Relaxed surfaces of MgAs4 (P41212)

Miller indices refer to the conventional cell with roughly a = 5.3 Å, c = 15.7 Å. A slab's termination, or an adsorbate's site, needn't be the most stable one. Unless it was free, the lattice is the bulk crystal's, which may come from another functional.

A (103) slab (48 As and 12 Mg atoms), relaxed in r2SCAN:
60
Lattice="5.4339 0 0 0 22.7718 0 0 0 24.945" pbc="T T F"
As 5.362 9.308 7.046
As 4.395 7.16 7.326
As 5.075 12.901 7.452
As 5.076 3.128 7.588
As 3.283 14.591 7.592
As 3.772 10.821 7.724
As 5.377 19.432 7.956
As 0.219 1.007 8.431
Mg 4.484 16.922 8.394
Mg 0.784 5.491 8.558
As 2.615 7.389 8.924
As 3.142 3.24 9.099
Mg 3.85 21.258 9.147
As 2.345 0.934 9.379
Mg 1.672 9.966 9.382
As 0.626 12.462 9.654
As 1.58 19.706 9.666
As 2.452 14.096 9.823
As 1.005 16.069 10.103
As 2.78 17.674 10.267
As 0.036 5.448 11.07
As 4.447 3.261 11.229
As 3.6 6.985 11.161
As 5.043 8.99 11.283
As 3.259 10.64 11.467
As 4.909 21.979 11.482
Mg 4.407 13.098 11.731
As 0.371 19.781 11.861
Mg 1.103 1.25 12.201
As 5.289 15.657 12.212
As 2.572 3.487 12.733
Mg 3.82 17.894 12.744
As 3.088 22.135 13.084
Mg 1.69 6.046 13.214
As 0.542 8.504 13.478
As 2.192 19.936 13.463
As 2.326 10.154 13.662
As 1.73 15.883 13.716
As 0.883 12.159 13.784
As 2.753 13.696 13.875
As 0.063 1.47 14.678
As 3.722 3.075 14.842
As 5.169 5.048 15.122
As 3.343 6.682 15.291
As 4.297 22.209 15.279
Mg 4.389 9.178 15.563
As 5.062 18.21 15.566
As 0.425 15.903 15.846
Mg 1.133 20.658 15.798
As 5.332 11.755 16.021
Mg 3.501 13.653 16.387
As 2.936 18.137 16.514
Mg 1.767 2.222 16.551
As 2.66 22.484 16.989
As 1.055 8.323 17.221
As 0.566 4.553 17.353
As 2.359 16.016 17.357
As 2.358 6.242 17.493
As 1.678 11.984 17.619
As 2.645 9.836 17.899

A (102) slab (48 As and 12 Mg atoms), relaxed in r2SCAN with the first 26 atoms held:
60
Lattice="5.4339 0 0 0 19.2592 0 0 0 28.3166" pbc="T T F"
As 5.323 18.355 11.646
Mg 3.789 1.359 11.856
Mg 4.362 15.803 11.856
As 3.258 13.298 12.001
As 2.176 3.543 12.184
As 5.059 11.676 12.186
As 0.111 8.115 12.54
As 3.674 9.65 12.478
As 1.76 18.856 13.098
As 4.477 6.08 13.329
As 0.957 15.286 13.949
As 2.828 16.82 13.888
As 4.893 2.133 14.243
As 2.342 13.259 14.241
As 0.541 11.637 14.426
Mg 1.072 4.317 14.572
Mg 1.645 9.132 14.572
As 2.606 6.58 14.781
As 0.375 0.06 15.092
As 3.092 2.55 15.821
As 5.323 15.289 16.132
Mg 4.362 12.737 16.342
Mg 3.789 17.552 16.342
As 3.258 10.231 16.487
As 2.176 0.477 16.67
As 5.059 8.609 16.672
As 3.188 16.013 7.429
As 4.235 1.356 7.628
As 5.094 14.454 7.668
Mg 4.672 18.086 7.784
As 5.39 10.935 7.983
As 3.745 12.52 8.295
As 0.856 2.4 8.539
As 4.482 8.941 8.793
As 2.621 0.916 9.462
As 1.185 18.142 9.546
As 4.771 5.197 9.664
As 2.506 16.102 9.763
As 0.573 14.603 9.939
Mg 0.93 7.366 10.198
As 2.626 9.511 10.224
Mg 1.684 12.106 10.15
As 0.171 3.216 10.755
As 3.058 5.653 11.327
As 3.715 6.592 16.913
As 0.063 4.939 17.05
As 1.757 15.822 17.558
As 4.252 3.054 17.972
As 2.718 13.699 18.296
As 0.843 12.214 18.547
Mg 1.715 6.27 18.657
As 2.263 10.248 18.752
As 4.831 18.529 18.78
As 0.449 8.613 18.965
Mg 1.361 1.147 19.102
As 2.313 3.719 19.218
As 0.478 16.495 19.581
Mg 3.641 15.29 20.165
As 3.222 18.992 20.574
As 2.099 16.998 21.344

A (110) slab (96 As and 24 Mg atoms), relaxed in r2SCAN with the first 46 atoms held:
120
Lattice="15.3695 0 0 0 15.8999 0 0 0 25.8534" pbc="T T F"
Mg 3.842 0 11.002
Mg 11.527 0 11.002
As 0.979 0.754 11.009
As 8.664 0.754 11.009
As 6.706 15.146 11.009
As 14.39 15.146 11.009
As 2.333 4.729 11.539
As 10.017 4.729 11.539
As 5.352 11.171 11.539
As 13.037 11.171 11.539
As 0.304 5.964 12.057
As 7.989 5.964 12.057
As 7.381 9.936 12.057
As 15.065 9.936 12.057
As 4.303 5.961 12.214
As 11.988 5.961 12.214
As 3.381 9.939 12.214
As 11.066 9.939 12.214
Mg 6.169 3.975 12.518
Mg 13.853 3.975 12.518
Mg 1.516 11.925 12.518
Mg 9.201 11.925 12.518
As 4.303 1.989 12.823
As 11.988 1.989 12.823
As 3.381 13.911 12.823
As 11.066 13.911 12.823
As 0.304 1.986 12.979
As 7.989 1.986 12.979
As 7.381 13.914 12.979
As 15.065 13.914 12.979
As 2.333 3.221 13.498
As 10.017 3.221 13.498
As 5.352 12.679 13.498
As 13.037 12.679 13.498
As 0.979 7.196 14.028
As 8.664 7.196 14.028
Mg 3.842 7.95 14.035
Mg 11.527 7.95 14.035
As 6.706 8.704 14.028
As 14.39 8.704 14.028
Mg 0 0 14.845
Mg 7.685 0 14.845
As 4.821 0.754 14.851
As 12.506 0.754 14.851
As 2.863 15.146 14.851
As 10.548 15.146 14.851
As 11.698 0.088 7.329
As 5.907 4.482 7.547
As 3.117 15.838 7.456
As 13.821 4.68 7.735
As 1.552 11.205 7.73
Mg 14.259 0.164 7.906
As 4.071 5.97 8.114
As 11.804 5.976 8.139
As 3.622 9.976 8.145
As 9.148 11.136 8.126
As 11.224 9.92 8.177
As 7.888 5.487 8.546
As 15.022 10.052 8.571
As 0.33 5.799 8.659
As 3.672 1.652 8.835
Mg 2.323 4.049 8.818
Mg 10.104 3.967 8.821
As 7.236 14.165 8.84
As 8.181 1.911 8.916
As 7.276 10.052 8.893
Mg 13.02 11.846 8.885
Mg 5.395 12.01 8.917
As 11.472 14.123 8.947
As 0.437 1.996 8.958
As 11.705 1.831 9.066
As 14.907 13.809 9.052
As 3.614 14.073 9.072
As 1.637 12.775 9.642
As 9.29 13.137 9.564
As 13.764 3.14 9.664
As 6.689 3.646 9.714
As 4.799 7.135 10.115
As 12.521 7.14 10.134
Mg 7.647 7.727 10.085
Mg 0.023 7.962 10.119
As 2.919 8.754 10.107
As 10.593 8.674 10.157
As 13.875 4.707 15.435
As 9.191 11.201 15.42
As 6.208 4.681 15.496
As 1.473 11.224 15.513
As 4.232 6.05 15.938
As 3.457 9.861 15.942
As 11.947 6.11 15.957
As 11.107 9.788 15.952
Mg 12.68 11.881 16.045
Mg 2.285 4.026 16.103
Mg 10.363 4.009 16.052
As 8.282 5.818 16.054
As 0.478 5.973 16.099
As 7.21 9.95 16.08
As 14.767 10.084 16.063
Mg 5.4 11.894 16.099
As 0.396 2.007 16.636
As 4.039 2.137 16.738
As 3.638 13.761 16.739
As 7.293 13.929 16.674
As 11.821 1.915 16.905
As 11.245 13.986 16.899
As 7.692 1.462 17.122
As 0.034 14.481 17.154
Mg 14.387 7.785 17.296
Mg 8.647 8.118 17.287
As 13.796 3.252 17.441
As 9.262 12.656 17.425
As 6.075 3.242 17.518
As 1.621 12.658 17.545
Mg 4.011 15.885 18.138
As 4.327 6.917 18.179
As 3.406 9.006 18.187
As 1.103 0.355 18.296
As 12.166 6.903 18.278
As 10.867 8.999 18.271
As 6.77 15.573 18.414

A (210) slab (80 As and 20 Mg atoms), relaxed in r2SCAN with the first 40 atoms held:
100
Lattice="12.1507 0 0 0 15.8999 0 0 0 27.5378" pbc="T T F"
As 1.406 0.754 11.431
As 7.972 13.911 11.482
As 8.847 1.989 11.773
As 6.763 3.221 11.79
As 5.312 7.196 11.866
As 12.008 9.936 12.02
Mg 10.712 3.975 12.074
As 0.434 5.964 12.213
Mg 4.125 0 12.331
As 2.522 4.729 12.363
As 9.628 12.679 12.745
Mg 8.026 7.95 12.777
As 11.716 13.914 12.895
Mg 1.438 11.925 13.033
As 0.143 1.986 13.087
As 6.839 15.146 13.242
As 3.304 9.939 13.334
As 5.387 11.171 13.317
As 4.179 5.961 13.626
As 10.744 8.704 13.677
As 8.697 0.754 13.861
As 3.112 13.911 13.912
As 3.986 1.989 14.203
As 1.903 3.221 14.22
As 0.451 7.196 14.296
Mg 5.852 3.975 14.505
As 7.148 9.936 14.45
As 7.725 5.964 14.643
Mg 11.415 0 14.761
As 9.813 4.729 14.793
Mg 3.166 7.95 15.207
As 4.768 12.679 15.175
As 6.856 13.914 15.325
As 7.433 1.986 15.518
Mg 8.729 11.925 15.463
As 0.527 11.171 15.748
As 1.979 15.146 15.672
As 10.594 9.939 15.765
As 11.469 5.961 16.056
As 5.884 8.704 16.107
As 0.427 4.872 7.051
As 10.983 9.755 7.238
As 10.287 5.255 7.863
As 1.113 9.232 8.102
As 5.03 14.71 8.196
As 2.754 11.146 8.424
As 9.04 8.793 8.483
Mg 2.635 15.563 8.504
As 6.194 0.947 8.566
Mg 11.684 11.626 8.79
As 1.578 5.629 9.021
As 0.679 13.935 9.064
As 12.072 3.804 9.205
As 1.844 2.009 9.409
As 4.601 9.883 9.409
As 10.412 7.026 9.524
As 5.406 6.053 9.72
Mg 3.636 4.054 9.909
As 7.393 4.686 9.913
Mg 8.165 0.182 10.083
Mg 0.782 7.928 10.386
As 2.333 12.654 10.362
As 4.451 13.908 10.466
As 5.115 1.821 10.566
As 8.227 9.831 10.629
Mg 6.144 11.791 10.69
As 11.639 15.199 10.804
As 10.21 11.139 10.945
As 9.038 5.942 11.224
As 3.474 8.719 11.214
As 3.817 0.769 16.324
As 10.403 13.892 16.314
As 9.231 3.19 16.593
As 7.802 7.249 16.734
Mg 1.146 3.841 16.848
As 11.214 1.881 16.909
As 2.176 9.771 16.972
As 2.84 5.958 17.071
As 4.957 4.704 17.176
Mg 6.509 15.878 17.152
Mg 11.276 8.132 17.455
Mg 3.654 12.003 17.629
As 12.049 12.636 17.625
As 1.885 14.003 17.818
As 9.029 14.976 18.013
As 2.689 1.933 18.129
As 5.446 9.959 18.128
As 7.369 11.754 18.333
As 6.612 5.986 18.473
As 5.712 13.579 18.516
Mg 7.757 3.676 18.748
Mg 4.655 7.613 19.033
As 1.096 8.897 18.971
As 10.401 0.843 19.055
As 4.536 3.197 19.114
As 2.261 6.761 19.341
As 6.177 1.282 19.436
As 9.154 13.205 19.675
As 8.458 1.805 20.299
As 6.863 12.822 20.487

A (112) slab (48 As and 12 Mg atoms), relaxed in r2SCAN with the first 20 atoms held:
60
Lattice="7.6848 0 0 0 17.6596 0 0 0 23.7999" pbc="T T F"
As 3.538 4.131 10.619
As 1.51 5.468 10.69
As 7.224 4.065 10.762
As 4.821 0.806 11.202
As 4.303 12.63 11.31
As 2.333 15.655 11.346
As 0.304 12.559 11.45
Mg 0 1.482 11.535
As 2.863 2.163 11.858
Mg 5.358 5.721 11.9
As 2.863 9.278 11.942
Mg 6.169 14.55 11.9
Mg 0 9.959 12.265
As 0.304 16.541 12.35
As 2.333 13.445 12.453
As 4.303 16.471 12.49
As 4.821 10.635 12.598
As 7.224 7.376 13.038
As 1.51 5.973 13.11
As 3.538 7.31 13.18
As 7.406 5.766 7.095
As 3.393 5.534 7.413
As 5.279 6.899 7.372
As 0.974 2.298 7.524
As 0.4 14.242 7.787
As 6.215 17.243 7.852
As 4.188 14.181 7.956
Mg 3.567 3.004 8.192
As 6.852 3.741 8.311
As 6.691 10.904 8.463
Mg 1.567 7.167 8.571
Mg 2.335 16.058 8.638
As 4.188 0.468 8.862
Mg 3.953 11.684 8.908
As 0.511 0.464 9.008
As 6.153 15.072 9.033
As 0.95 12.267 9.078
As 3.342 9.072 9.53
As 5.294 7.651 9.73
As 7.316 8.983 9.663
As 7.316 2.458 14.137
As 5.294 3.79 14.07
As 3.342 2.369 14.27
As 0.95 16.834 14.721
As 0.511 10.977 14.792
As 6.153 14.029 14.767
As 4.188 10.973 14.938
Mg 3.953 17.416 14.892
Mg 1.567 4.274 15.228
Mg 2.335 13.043 15.162
As 6.691 0.537 15.337
As 6.852 7.7 15.489
Mg 3.567 8.437 15.608
As 4.188 14.919 15.844
As 6.215 11.857 15.948
As 0.4 14.858 16.013
As 0.974 9.143 16.276
As 5.279 4.542 16.428
As 3.393 5.907 16.387
As 7.406 5.675 16.705

A (112) slab (48 As and 12 Mg atoms), relaxed in r2SCAN with the first 20 atoms held:
60
Lattice="7.6848 0 0 0 17.6596 0 0 0 23.7999" pbc="T T F"
As 3.538 4.131 10.619
As 1.51 5.468 10.69
As 7.224 4.065 10.762
As 4.821 0.806 11.202
As 4.303 12.63 11.31
As 2.333 15.655 11.346
As 0.304 12.559 11.45
Mg 0 1.482 11.535
As 2.863 2.163 11.858
Mg 5.358 5.721 11.9
As 2.863 9.278 11.942
Mg 6.169 14.55 11.9
Mg 0 9.959 12.265
As 0.304 16.541 12.35
As 2.333 13.445 12.453
As 4.303 16.471 12.49
As 4.821 10.635 12.598
As 7.224 7.376 13.038
As 1.51 5.973 13.11
As 3.538 7.31 13.18
As 7.4 5.769 7.114
As 3.363 5.537 7.319
As 5.266 6.884 7.379
As 0.993 2.315 7.566
As 0.401 14.247 7.783
As 6.207 17.255 7.856
As 4.184 14.186 7.952
Mg 3.666 3.043 8.189
As 6.845 3.74 8.314
As 6.689 10.898 8.463
Mg 1.577 7.159 8.557
Mg 2.331 16.047 8.637
As 4.177 0.479 8.862
Mg 3.953 11.688 8.904
As 0.513 0.461 9.015
As 6.15 15.073 9.023
As 0.939 12.272 9.075
As 3.342 9.072 9.529
As 5.298 7.653 9.727
As 7.326 8.977 9.66
As 7.326 2.464 14.14
As 5.298 3.788 14.073
As 3.342 2.37 14.271
As 0.939 16.829 14.725
As 0.513 10.98 14.785
As 6.15 14.028 14.776
As 4.177 10.962 14.938
Mg 3.953 17.412 14.896
Mg 1.577 4.282 15.243
Mg 2.331 13.053 15.163
As 6.689 0.543 15.337
As 6.845 7.701 15.486
Mg 3.666 8.398 15.611
As 4.184 14.914 15.848
As 6.207 11.846 15.943
As 0.401 14.854 16.017
As 0.993 9.126 16.234
As 5.266 4.557 16.421
As 3.363 5.904 16.481
As 7.4 5.672 16.686

A (113) slab (64 As and 16 Mg atoms), relaxed in r2SCAN with the first 36 atoms held:
80
Lattice="7.6848 0 0 3.8424 19.6388 0 0 0 26.1275" pbc="T T F"
As 6.706 8.638 10.939
As 8.146 12.049 10.907
As 4.147 11.955 11.032
Mg 3.842 9.252 11.377
As 5.352 5.18 11.506
As 6.175 15.021 11.476
As 3.381 6.574 11.683
As 3.538 1.549 11.841
As 7.381 6.483 11.811
As 8.664 9.859 11.824
Mg 10.011 13.836 11.826
As 8.664 17.813 11.828
As 7.224 1.459 11.97
As 1.51 2.853 12.146
As 6.175 12.651 12.176
Mg 3.842 18.419 12.276
As 4.147 15.716 12.62
As 8.146 15.622 12.746
As 6.706 19.033 12.713
Mg 5.358 2.889 13.382
As 2.863 6.383 14.05
As 4.303 9.794 14.018
As 7.989 9.7 14.143
Mg 7.685 6.997 14.487
As 1.51 2.924 14.617
As 10.017 12.766 14.587
As 7.224 4.318 14.794
As 3.538 4.228 14.922
As 4.821 7.604 14.935
Mg 6.169 11.58 14.937
As 4.821 15.557 14.939
As 11.223 18.933 14.952
As 7.224 18.843 15.08
As 5.352 0.598 15.257
As 2.333 10.395 15.287
Mg 7.685 16.164 15.387
As 2.86 10.914 7.667
As 4.236 14.262 7.719
As 8.064 14.264 7.722
Mg 5.333 7.264 8.286
Mg 7.888 11.686 8.347
As 10.054 17.205 8.321
As 9.106 7.346 8.45
As 7.287 8.906 8.496
As 0.991 0.297 8.588
As 3.271 3.594 8.59
As 7.402 3.732 8.594
As 3.246 8.786 8.607
As 4.784 12.089 8.651
Mg 6.215 15.893 8.858
As 5.273 4.778 9.042
As 9.977 14.852 9.092
Mg 3.718 1.044 9.27
As 6.817 1.569 9.513
As 8.032 17.947 9.464
As 4.362 17.825 9.626
Mg 1.54 5.006 10.216
As 4.348 13.184 15.81
As 8.059 13.524 15.836
As 10.599 16.783 15.95
Mg 1.497 0.764 16.469
As 8.13 7.659 17.146
As 6.84 4.299 17.25
As 4.145 7.724 17.296
As 3.435 2.533 17.467
Mg 3.464 5.157 17.546
As 6.395 10.708 17.546
As 5.295 1.122 17.657
Mg 2.214 9.665 17.825
As 4.255 11.858 18.036
As 5.584 17.997 17.954
As 7.438 2.132 18.141
As 8.83 13.441 18.167
As 7.558 16.835 18.234
As 8.594 5.621 18.325
As 3.533 16.802 18.328
As 6.178 8.406 18.443
Mg 4.605 14.412 18.481
As 8.146 11.288 19.119
As 7.088 14.767 19.281
